Relaxed structures: Fm-3m TiN(100) on P4/nmm BiOF(001)

8 cells of TiN(100) on 5 of BiOF(001), with [010] along [120]; the film is strained by −1.5% and −1.5% in the plane and +0.7% along its normal. The learned potential PET-MAD placed the film on the substrate, for up to three pairs of terminations. DFT then relaxed up to 6 Å on each side of the interface, with the rest of the substrate held and the rest of the film rigid, and the same atoms of each slab alone.

The strained slab of Fm-3m TiN(100) alone (48 N and 48 Ti atoms), relaxed in r2SCAN+rVV10:
96
Lattice="3.7289 7.4578 0 -7.4578 3.7289 0 0 0 24" pbc="T T F"
N -2.779 2.806 6.634
N 0.017 3.738 6.634
N -6.508 4.671 6.634
N -3.712 5.603 6.634
N -0.915 6.535 6.634
N 1.882 7.467 6.634
N -4.644 8.4 6.634
N -1.847 9.332 6.634
Ti -0.915 1.874 6.808
Ti -4.644 3.739 6.808
Ti -1.847 4.671 6.808
Ti 0.949 5.603 6.808
Ti -5.576 6.535 6.808
Ti -2.78 7.467 6.808
Ti 0.017 8.4 6.808
Ti -3.712 10.264 6.808
N -0.915 1.874 8.788
N -4.644 3.739 8.788
N -1.847 4.671 8.788
N 0.949 5.603 8.788
N -5.576 6.535 8.788
N -2.78 7.468 8.788
N 0.017 8.4 8.788
N -3.712 10.264 8.788
Ti -2.78 2.807 8.86
Ti 0.017 3.739 8.86
Ti -6.508 4.671 8.86
Ti -3.712 5.603 8.86
Ti -0.915 6.535 8.86
Ti 1.882 7.468 8.86
Ti -4.644 8.4 8.86
Ti -1.847 9.332 8.86
Ti -0.915 1.874 10.909
Ti -4.644 3.739 10.909
Ti -1.847 4.671 10.909
Ti 0.95 5.603 10.909
Ti -5.576 6.535 10.909
Ti -2.779 7.468 10.909
Ti 0.017 8.4 10.909
Ti -3.712 10.264 10.909
N -2.779 2.807 10.974
N 0.017 3.739 10.974
N -6.508 4.671 10.974
N -3.712 5.603 10.974
N -0.915 6.535 10.974
N 1.882 7.468 10.974
N -4.644 8.4 10.974
N -1.847 9.332 10.974
N -0.914 1.874 13.05
N -4.643 3.738 13.05
N -1.846 4.67 13.05
N 0.951 5.603 13.05
N -5.575 6.535 13.05
N -2.778 7.467 13.05
N 0.018 8.399 13.05
N -3.71 10.264 13.05
Ti -2.78 2.807 13.083
Ti 0.017 3.739 13.083
Ti -6.509 4.671 13.083
Ti -3.712 5.604 13.083
Ti -0.915 6.536 13.083
Ti 1.881 7.468 13.083
Ti -4.644 8.4 13.083
Ti -1.847 9.332 13.083
Ti -0.918 1.873 15.169
N -2.78 2.805 15.191
Ti -4.647 3.737 15.169
N 0.016 3.737 15.191
N -6.509 4.67 15.191
Ti -1.85 4.669 15.169
N -3.712 5.602 15.191
Ti 0.947 5.601 15.169
Ti -5.579 6.534 15.169
N -0.916 6.534 15.191
Ti -2.782 7.466 15.169
N 1.881 7.466 15.191
N -4.645 8.398 15.191
Ti 0.015 8.398 15.169
N -1.848 9.331 15.191
Ti -3.714 10.263 15.169
Ti -2.78 2.804 17.187
Ti 0.017 3.737 17.187
Ti -6.509 4.669 17.187
Ti -3.712 5.601 17.187
Ti -0.915 6.533 17.187
Ti 1.881 7.465 17.187
Ti -4.644 8.398 17.187
Ti -1.847 9.33 17.187
N -0.914 1.874 17.387
N -4.643 3.739 17.387
N -1.846 4.671 17.387
N 0.95 5.603 17.387
N -5.575 6.535 17.387
N -2.779 7.468 17.387
N 0.018 8.4 17.387
N -3.711 10.264 17.387
